Relaxed structures from a DFT study of the aqueous equilibrium [CoCl3(H2O)3] ⇌ [CoCl3(OH)(H2O)2]⁻ + H⁺

They can include metastable forms and fragments. Learned potentials proposed many of the starting structures.

A dissolved species (3 Cl, 1 Co, 6 H and 3 O atoms, singlet), relaxed in B3LYP-D4 in a continuum of water:
13
pbc="F F F"
Co -0.129 -0.165 -0.159
Cl -0.645 -1.347 1.707
Cl 0.523 1.124 -1.907
Cl -1.653 -1.242 -1.39
O -1.409 1.201 0.36
O 1.256 0.776 0.928
O 1.242 -1.467 -0.606
H 1.258 -1.681 -1.556
H 1.454 1.649 0.545
H -1.74 1.696 -0.411
H 1.086 -2.312 -0.145
H -2.194 0.824 0.797
H 0.951 0.945 1.837

A dissolved species (3 Cl, 1 Co, 6 H and 3 O atoms, singlet), relaxed in B3LYP-D4 in a continuum of water:
13
pbc="F F F"
Co -0.487 0.05 -0.204
Cl -1.015 1.627 -1.7
Cl -2.283 0.435 1.071
Cl -1.474 -1.591 -1.359
O 0.567 1.419 0.776
O 0.142 -1.232 1.178
O 1.199 -0.364 -1.168
H 1.011 -0.857 -1.987
H 0.527 -2.039 0.793
H 0.499 1.324 1.742
H 0.244 2.316 0.574
H 1.673 0.44 -1.447
H -0.603 -1.53 1.731

A dissolved species (3 Cl, 1 Co, 6 H and 3 O atoms, singlet), relaxed in B3LYP-D4 in a continuum of water:
13
pbc="F F F"
Co 0.343 -0.234 0.31
Cl 0.132 -0.275 2.536
Cl 2.503 0.347 0.373
Cl 0.777 -2.422 0.156
O 0.409 -0.035 -1.665
O -0.22 1.672 0.357
O -1.584 -0.659 0.074
H -0.04 -0.766 -2.127
H 0.319 2.233 -0.229
H -1.728 -1.615 0.19
H -0.104 2.037 1.252
H -2.139 -0.227 0.748
H 1.332 -0.056 -1.977

A dissolved species (3 Cl, 1 Co, 6 H and 3 O atoms, singlet), relaxed in B3LYP-D4 in a continuum of water:
13
pbc="F F F"
Co 0.352 0.157 0.055
Cl 2.501 0.775 0.092
Cl 0.696 -1.516 1.547
Cl -0.202 1.762 -1.449
O -0.063 1.375 1.514
O -1.57 -0.383 0.035
O 0.688 -1.079 -1.403
H -0.362 0.883 2.3
H -0.796 1.971 1.276
H -1.968 -0.238 -0.842
H -1.671 -1.333 0.225
H 1.348 -1.753 -1.162
H 1.046 -0.621 -2.185

A dissolved species (3 Cl, 1 Co, 6 H and 3 O atoms, singlet), relaxed in B3LYP-D4 in a continuum of water:
13
pbc="F F F"
Co -0.086 0.377 -0.333
Cl -1.395 2.122 0.167
Cl 1.555 1.649 -1.168
Cl -1.04 0.027 -2.327
O -1.416 -0.804 0.556
O 0.989 -1.268 -0.629
O 0.808 0.488 1.437
H 0.183 0.689 2.156
H -1.691 -1.543 -0.016
H 1.936 -1.121 -0.456
H 1.453 1.219 1.439
H 0.933 -1.534 -1.565
H -2.23 -0.301 0.738

A dissolved species (3 Cl, 1 Co, 6 H and 3 O atoms, singlet), relaxed in B3LYP-D4 in a continuum of water:
13
pbc="F F F"
Co 0.191 0.431 0.244
Cl -1.085 1.811 1.453
Cl 1.216 2.088 -0.853
Cl 1.78 0.283 1.812
O 1.154 -0.854 -0.926
O -1.262 0.37 -1.11
O -0.686 -1.158 1.053
H 1.983 -0.467 -1.259
H 1.41 -1.671 -0.461
H -1.818 1.168 -1.056
H -0.919 0.345 -2.02
H -0.322 -1.328 1.941
H -1.641 -1.017 1.183

A dissolved species (3 Cl, 1 Co, 6 H and 3 O atoms, singlet), relaxed in B3LYP-D4 in a continuum of water:
13
pbc="F F F"
Co -0.324 0.162 0.146
Cl -0.462 1.508 -1.679
Cl -2.001 1.228 1.174
Cl -0.015 -1.269 1.88
O 0.984 1.378 0.915
O 1.109 -0.835 -0.814
O -1.585 -1.082 -0.655
H 1.539 -0.279 -1.489
H 1.745 0.91 1.304
H -2.473 -0.685 -0.718
H 1.818 -1.149 -0.226
H 1.352 1.965 0.229
H -1.688 -1.854 -0.067

A dissolved species (3 Cl, 1 Co, 6 H and 3 O atoms, singlet), relaxed in B3LYP-D4 in a continuum of water:
13
pbc="F F F"
Co 0.344 -0.36 -0.136
Cl 1.727 1.35 -0.7
Cl 1.733 -1.91 -0.962
Cl -1.187 -1.904 0.507
O 1.213 -0.496 1.6
O -0.869 1.02 0.643
O -0.539 -0.216 -1.864
H -1.809 0.771 0.583
H -1.485 -0.444 -1.808
H 1.584 0.362 1.873
H -0.785 1.881 0.196
H 0.571 -0.743 2.289
H -0.499 0.689 -2.223

A dissolved species (3 Cl, 1 Co, 4 H and 2 O atoms, quintet), relaxed in B3LYP-D4 in a continuum of water:
10
pbc="F F F"
Co 0.003 0.007 -0.001
Cl -0.791 1.68 1.194
Cl -0.956 -1.969 -0.198
Cl 1.941 0.346 -1.095
O 1.123 -0.74 1.65
O -1.033 0.755 -1.704
H 0.605 -0.928 2.452
H 1.849 -0.16 1.938
H -0.742 0.37 -2.549
H -1.999 0.64 -1.686

A dissolved species (3 Cl, 1 Co, 2 H and 1 O atoms, quintet), relaxed in B3LYP-D4 in a continuum of water:
7
pbc="F F F"
Co -0.013 0.649 0.373
Cl 2.025 1.31 0.136
Cl -1.517 1.88 -0.643
Cl -0.683 0.245 2.413
O -0.141 -1.107 -0.552
H 0.38 -1.853 -0.204
H -0.051 -1.124 -1.522

A dissolved species (3 Cl, 1 Co, 6 H and 3 O atoms, quintet), relaxed in B3LYP-D4 in a continuum of water:
13
pbc="F F F"
Co -0.473 -0.289 -0.393
Cl -1.586 1.745 0.053
Cl -1.92 -1.13 -1.839
Cl 1.09 -2.055 -0.39
O -1.387 -1.125 1.291
O 0.681 0.689 -1.839
O 0.949 0.55 1.067
H 0.951 1.522 1.057
H 0.724 1.654 -1.728
H -0.819 -1.75 1.773
H -1.676 -0.464 1.944
H 1.865 0.276 0.895
H 1.601 0.379 -1.891

A dissolved species (3 Cl, 1 Co, 4 H and 2 O atoms, quintet), relaxed in B3LYP-D4 in a continuum of water:
10
pbc="F F F"
Co 0.154 -0.13 -0.128
Cl 1.56 -1.311 -1.299
Cl 0.473 0.211 2.067
Cl -1.66 0.784 -1.079
O 1.218 1.666 -0.52
O -1.007 -1.843 0.346
H 0.703 2.333 -1.006
H 1.543 2.116 0.279
H -1.929 -1.792 0.04
H -1.057 -2.035 1.299

A dissolved species (3 Cl, 1 Co, 4 H and 2 O atoms, quintet), relaxed in B3LYP-D4 in a continuum of water:
10
pbc="F F F"
Co -0.388 -0.616 0.335
Cl -0.081 -1.806 2.277
Cl -2.438 0.085 0.731
Cl -0.019 -2.277 -1.078
O -0.27 0.715 -1.43
O 1.141 0.581 0.873
H -0.801 0.409 -2.184
H -0.568 1.625 -1.261
H 1.667 1.021 0.182
H 1.757 0.263 1.556

A dissolved species (3 Cl, 1 Co, 4 H and 2 O atoms, quintet), relaxed in B3LYP-D4 in a continuum of water:
10
pbc="F F F"
Co -0.315 -0.229 -0.699
Cl 0.183 1.349 -2.154
Cl 0.448 -2.288 -0.954
Cl -2.47 -0.617 -1.399
O 1.566 0.187 0.386
O -1.042 0.313 1.102
H 2.363 -0.075 -0.105
H 1.696 1.128 0.594
H -1.944 0.031 1.335
H -0.486 0.201 1.893

A dissolved species (3 Cl, 1 Co, 4 H and 2 O atoms, quintet), relaxed in B3LYP-D4 in a continuum of water:
10
pbc="F F F"
Co -0.089 0.025 -0.015
Cl -1.516 -1.477 0.837
Cl 2.078 -0.257 0.165
Cl -0.985 1.794 -1.036
O -0.161 -1.022 -1.862
O -0.186 1.084 1.824
H 0.347 -0.624 -2.59
H 0.119 -1.953 -1.824
H 0.381 1.872 1.885
H 0.013 0.556 2.616

A dissolved species (3 Cl, 1 Co, 2 H and 1 O atoms, quintet), relaxed in B3LYP-D4 in a continuum of water:
7
pbc="F F F"
Co -0.416 0.607 0.133
Cl 0.782 1.915 1.412
Cl -2.179 -0.062 1.249
Cl -0.798 1.314 -1.867
O 0.706 -1.023 -0.05
H 1.599 -0.931 -0.43
H 0.307 -1.819 -0.446

A dissolved species (3 Cl, 1 Co, 5 H and 3 O atoms, charge -1, singlet), relaxed in B3LYP-D4 in a continuum of water:
12
pbc="F F F"
Co -0.234 0.286 -0.089
Cl 0.123 1.534 1.808
Cl -0.421 -1.137 -1.876
Cl -2.366 0.993 -0.307
O -0.866 -1.196 1.133
O 1.613 -0.456 0.161
O 0.481 1.625 -1.17
H -1.802 -1.385 0.946
H 0.331 1.318 -2.077
H 1.769 -1.044 -0.601
H 2.234 0.283 0.039
H -0.86 -0.823 2.034

A dissolved species (3 Cl, 1 Co, 5 H and 3 O atoms, charge -1, singlet), relaxed in B3LYP-D4 in a continuum of water:
12
pbc="F F F"
Co -0.183 -0.374 -0.143
Cl 0.726 -2.118 1.097
Cl -2.318 -1.004 0.207
Cl -0.02 -1.478 -2.105
O -0.223 0.72 1.527
O -0.735 1.218 -0.979
O 1.69 0.284 -0.38
H -0.661 1.529 1.197
H -0.837 0.335 2.177
H -1.615 1.049 -1.347
H 2.261 -0.365 0.072
H 1.916 0.205 -1.324

A dissolved species (3 Cl, 1 Co, 5 H and 3 O atoms, charge -1, singlet), relaxed in B3LYP-D4 in a continuum of water:
12
pbc="F F F"
Co 0.389 0.188 0.071
Cl 0.048 1.964 1.53
Cl 2.236 -0.536 1.148
Cl 1.556 1.413 -1.418
O -0.741 -0.904 1.308
O -1.315 0.689 -0.84
O 0.367 -1.295 -1.084
H -1.256 1.583 -1.22
H -0.188 -1.619 1.671
H 1.164 -1.233 -1.631
H -1.314 0.078 -1.602
H -0.946 -0.328 2.068

A dissolved species (3 Cl, 1 Co, 5 H and 3 O atoms, charge -1, singlet), relaxed in B3LYP-D4 in a continuum of water:
12
pbc="F F F"
Co -0.451 0.057 -0.095
Cl -2.17 0.81 1.157
Cl 0.046 2.151 -0.85
Cl -0.663 -2.114 0.664
O -1.517 -0.291 -1.58
O 1.151 -0.614 -1.123
O 0.807 0.359 1.463
H -1.691 0.578 -1.972
H 1.304 -1.532 -0.833
H 1.953 -0.124 -0.872
H 0.509 1.126 1.981
H 0.722 -0.405 2.061

A dissolved species (3 Cl, 1 Co, 5 H and 3 O atoms, charge -1, singlet), relaxed in B3LYP-D4 in a continuum of water:
12
pbc="F F F"
Co -0.317 -0.211 -0.268
Cl -1.846 1.093 0.808
Cl -1.537 -2.079 0.057
Cl 1.444 -1.348 -1.231
O -1.084 0.147 -1.925
O 0.825 1.441 -0.465
O 0.614 -0.521 1.506
H -0.001 -0.943 2.13
H -1.975 0.468 -1.724
H 0.814 1.971 0.351
H 1.315 -1.18 1.35
H 1.75 1.163 -0.591

A dissolved species (3 Cl, 1 Co, 5 H and 3 O atoms, charge -1, singlet), relaxed in B3LYP-D4 in a continuum of water:
12
pbc="F F F"
Co -0.261 -0.453 -0.14
Cl -1.611 -1.527 1.32
Cl -2.023 0.265 -1.475
Cl 0.153 -2.324 -1.324
O -0.523 1.241 0.893
O 1.268 -0.73 0.92
O 0.991 0.565 -1.33
H -1.362 1.629 0.582
H -0.677 1.008 1.826
H 1.454 -1.68 0.893
H 0.776 1.513 -1.353
H 1.816 0.494 -0.812

A dissolved species (3 Cl, 1 Co, 5 H and 3 O atoms, charge -1, singlet), relaxed in B3LYP-D4 in a continuum of water:
12
pbc="F F F"
Co 0.102 -0.231 -0.502
Cl -0.897 -0.815 -2.436
Cl 0.584 1.904 -1.233
Cl -0.41 -2.213 0.51
O -1.666 0.532 0.156
O 0.942 0.325 1.25
O 1.758 -0.875 -1.058
H 1.656 -1.838 -1.091
H 0.871 1.289 1.364
H -1.671 1.475 -0.09
H 0.474 -0.073 2.005
H -1.743 0.52 1.125

A dissolved species (3 Cl, 1 Co, 1 H and 1 O atoms, charge -1, quintet), relaxed in B3LYP-D4 in a continuum of water:
6
pbc="F F F"
Co -0.137 -0.278 -0.123
Cl -1.911 -0.112 1.233
Cl -0.595 0.739 -2.069
Cl 0.223 -2.422 -0.528
O 1.279 0.565 0.642
H 1.14 1.507 0.845

A dissolved species (3 Cl, 1 Co, 3 H and 2 O atoms, charge -1, quintet), relaxed in B3LYP-D4 in a continuum of water:
9
pbc="F F F"
Co 0.105 0.028 -0.563
Cl 0.121 -0.158 -2.901
Cl 0.039 2.299 -0.479
Cl 2.183 -0.831 -0.216
O -1.397 -0.995 -0.388
O -0.037 0.129 1.713
H -1.75 -1.314 -1.234
H 0.786 -0.223 2.092
H -0.05 1.065 1.976

A dissolved species (3 Cl, 1 Co, 3 H and 2 O atoms, charge -1, quintet), relaxed in B3LYP-D4 in a continuum of water:
9
pbc="F F F"
Co 0.016 0.19 -0.614
Cl 1.614 -1.371 -1.076
Cl -1.923 -0.257 -1.663
Cl 0.794 1.838 -2.099
O 0.158 1.321 0.825
O -0.625 -1.252 1.042
H 0.488 2.201 0.577
H 0.078 -1.917 1.132
H -0.6 -0.752 1.875

A dissolved species (3 Cl, 1 Co, 3 H and 2 O atoms, charge -1, quintet), relaxed in B3LYP-D4 in a continuum of water:
9
pbc="F F F"
Co 0.371 -0.004 0.704
Cl 1.23 -2.013 0.082
Cl 1.206 0.005 2.877
Cl 1.582 1.756 -0.072
O -1.374 0.186 1.206
O -0.59 -0.012 -1.421
H -1.946 0.199 0.419
H -0.184 0.708 -1.932
H -0.294 -0.826 -1.863

A dissolved species with 12 outer waters (3 Cl, 1 Co, 25 H and 13 O atoms, charge -1, quintet), relaxed in B3LYP-D4 in a continuum of water:
42
pbc="F F F"
Co -2.224 0.775 -1.267
Cl -3.864 1.55 0.03
Cl -1.849 2.253 -2.901
Cl -2.885 -1.113 -2.246
O -0.751 0.594 -0.223
H -0.227 1.429 -0.086
O 2.653 1.739 -1.495
H 3.361 2.366 -1.704
H 2.008 2.239 -0.934
O 3.065 -0.502 0.141
H 3.047 0.315 -0.405
H 2.304 -1.022 -0.213
O 0.756 2.827 0.112
H 0.327 3.671 -0.096
H 1.091 2.901 1.048
O -3.377 -1.129 2.78
H -3.445 -1.609 3.619
H -2.421 -0.891 2.698
O -0.701 -0.664 2.245
H -0.582 -1.603 1.959
H -0.788 -0.177 1.392
O 0.742 -1.674 -0.758
H 0.214 -0.861 -0.574
H 0.662 -1.789 -1.735
O 1.676 2.782 2.632
H 1.842 1.8 2.679
H 2.547 3.194 2.737
O 1.977 0.101 2.621
H 1.043 -0.199 2.538
H 2.388 -0.111 1.746
O -0.525 -3.212 1.143
H -1.481 -3.197 0.908
H -0.07 -2.799 0.372
O 0.356 -1.684 -3.488
H 0.637 -0.738 -3.587
H -0.614 -1.646 -3.462
O -3.267 -2.893 0.631
H -3.272 -2.342 -0.17
H -3.401 -2.258 1.376
O 1.105 0.948 -3.66
H 1.684 1.218 -2.907
H 0.263 1.411 -3.495

A dissolved species with 12 outer waters (3 Cl, 1 Co, 25 H and 13 O atoms, charge -1, quintet), relaxed in B3LYP-D4 in a continuum of water:
42
pbc="F F F"
Co -0.52 -0.177 -2.713
Cl -2.394 -0.079 -1.414
Cl -0.689 1.543 -4.152
Cl -0.647 -2.044 -3.861
O 0.931 0.02 -1.676
H 1.184 0.943 -1.34
O 3.145 -1.529 -2.015
H 3.856 -0.967 -2.36
H 2.349 -0.942 -1.946
O 1.224 1.531 1.902
H 0.314 1.817 2.164
H 1.141 0.582 1.659
O -2.394 2.837 -0.006
H -2.486 1.955 -0.42
H -3.282 3.225 -0.036
O 2.751 -3.93 -3.368
H 3.558 -4.441 -3.206
H 2.904 -3.074 -2.907
O -1.275 2.459 2.542
H -1.856 1.827 3.028
H -1.714 2.598 1.674
O 1.634 2.348 -0.69
H 1.475 2.162 0.27
H 0.915 2.96 -0.977
O 3.357 -2.489 0.563
H 3.243 -3.451 0.525
H 3.38 -2.197 -0.38
O 0.997 -1.079 0.888
H 0.943 -0.75 -0.038
H 1.813 -1.633 0.896
O -0.456 3.856 -1.714
H -1.189 3.584 -1.115
H -0.586 3.307 -2.508
O -1.455 -2.275 0.9
H -1.876 -1.716 0.222
H -0.534 -1.914 0.954
O -2.895 0.737 3.975
H -2.817 -0.219 3.722
H -3.828 0.958 3.83
O -2.589 -1.901 3.343
H -3.423 -2.395 3.348
H -2.208 -2.044 2.438

A dissolved species with 12 outer waters (3 Cl, 1 Co, 27 H and 14 O atoms, charge -1, quintet), relaxed in B3LYP-D4 in a continuum of water:
45
pbc="F F F"
Co 1.038 -0.212 -2.126
Cl 0.449 -0.989 -4.362
Cl 1.864 1.728 -2.856
Cl 2.606 -1.86 -1.809
O -0.74 -0.481 -1.66
O 1.399 0.362 -0.138
H -1.254 -0.793 -2.423
H 1.338 -0.389 0.522
H 0.787 1.065 0.225
O 0.995 -1.501 1.74
H 0.23 -1.937 1.293
H 0.574 -0.858 2.357
O -1.27 -4.712 -1.062
H -2.132 -4.914 -1.456
H -0.689 -4.469 -1.825
O 0.48 -3.99 -3.065
H 0.176 -3.251 -3.626
H 1.235 -3.59 -2.592
O -0.343 0.51 3.105
H -0.202 1.256 2.48
H -0.244 0.873 4.014
O -1.207 -2.327 0.316
H -1.034 -1.688 -0.416
H -1.283 -3.207 -0.125
O -2.364 1.29 -0.269
H -1.799 0.71 -0.831
H -2.574 0.713 0.502
O 3.521 2.147 0.314
H 3.829 1.981 1.217
H 2.877 1.426 0.132
O -0.094 1.427 5.712
H -0.571 2.258 5.867
H 0.825 1.629 5.95
O -2.642 -0.505 1.887
H -2.25 -1.255 1.387
H -1.892 -0.162 2.423
O 1.651 4.21 0.231
H 2.389 3.554 0.287
H 1.847 4.87 0.913
O -0.124 2.245 0.968
H 0.338 3.07 0.688
H -0.973 2.151 0.474
O -1.501 1.587 -4.712
H -0.92 0.804 -4.634
H -2.348 1.227 -5.016

A dissolved species with 12 outer waters (3 Cl, 1 Co, 27 H and 14 O atoms, charge -1, quintet), relaxed in B3LYP-D4 in a continuum of water:
45
pbc="F F F"
Co 1.519 -0.35 -2.457
Cl 1.177 -0.604 -4.827
Cl 2.413 1.756 -2.668
Cl 3.034 -1.998 -2.341
O -0.321 -0.475 -2.234
O 1.666 -0.188 -0.343
H -0.765 -0.613 -3.087
H 1.402 -1.025 0.123
H 1.118 0.539 0.072
O 3.931 0.869 0.897
H 4.736 0.744 0.372
H 3.229 0.386 0.405
O 0.746 -2.352 0.995
H -0.165 -2.286 0.598
H 1.083 -3.229 0.757
O 2.646 3.277 0.253
H 2.591 3.095 -0.704
H 3.191 2.523 0.579
O -2.847 0.543 3.325
H -3.296 1.344 3.634
H -1.873 0.75 3.383
O -1.679 1.637 -0.994
H -2.301 1.136 -0.42
H -1.199 0.936 -1.492
O -1.564 -1.912 -0.288
H -2.182 -1.261 0.123
H -1.121 -1.409 -1.017
O 1.027 -1.442 3.564
H 0.904 -1.841 2.669
H 0.548 -2.028 4.169
O -0.198 1.039 3.383
H 0.009 1.347 2.469
H 0.245 0.162 3.464
O 0.345 1.821 0.806
H -0.397 1.936 0.159
H 1.029 2.506 0.622
O -3.231 0.044 0.7
H -3.138 0.246 1.67
H -4.179 -0.082 0.543
O -0.177 2.33 -4.797
H 0.154 1.419 -4.934
H 0.41 2.664 -4.099
O -2.885 -4.064 -1.398
H -3.205 -4.594 -0.653
H -2.427 -3.296 -0.979

A dissolved species with 12 outer waters (3 Cl, 1 Co, 29 H and 15 O atoms, charge -1, singlet), relaxed in B3LYP-D4 in a continuum of water:
48
pbc="F F F"
Co 1.758 -0.186 0.426
Cl 1.861 1.477 2.058
Cl 3.638 -1.192 1.194
Cl 2.915 1.115 -1.052
O 0.684 -1.272 1.648
O 0.051 0.542 -0.265
O 1.561 -1.564 -0.863
H -0.102 1.522 -0.168
H 0.832 -2.248 1.586
H 2.248 -2.211 -0.641
H -0.075 0.372 -1.243
H 0.704 -1.029 2.61
O -1.129 2.502 2.399
H -0.194 2.203 2.425
H -1.229 2.765 1.46
O -0.609 3.151 -0.275
H 0.275 3.588 -0.274
H -0.905 3.136 -1.218
O -2.153 -1.95 -2.925
H -1.669 -2.387 -2.178
H -1.984 -2.506 -3.7
O -0.803 -2.817 -0.707
H 0.063 -2.318 -0.791
H -1.355 -2.239 -0.134
O 0.71 -3.982 1.317
H 0.204 -4.427 2.013
H 0.061 -3.808 0.596
O 2.019 4.033 -0.203
H 2.349 3.14 -0.455
H 2.17 4.066 0.755
O 1.807 -1.134 -3.468
H 1.793 -1.285 -2.474
H 1.541 -1.983 -3.853
O -2.285 -0.779 0.584
H -2.346 -0.606 1.547
H -1.506 -0.247 0.311
O -0.485 0.231 -2.877
H -1.152 -0.497 -2.946
H 0.343 -0.166 -3.245
O -2.147 0.142 3.269
H -2.92 0.271 3.839
H -1.894 1.047 2.948
O 0.368 -0.533 4.223
H 0.856 0.305 4.145
H -0.568 -0.292 4.026
O -1.38 2.811 -2.89
H -1.031 1.893 -2.997
H -0.89 3.347 -3.532
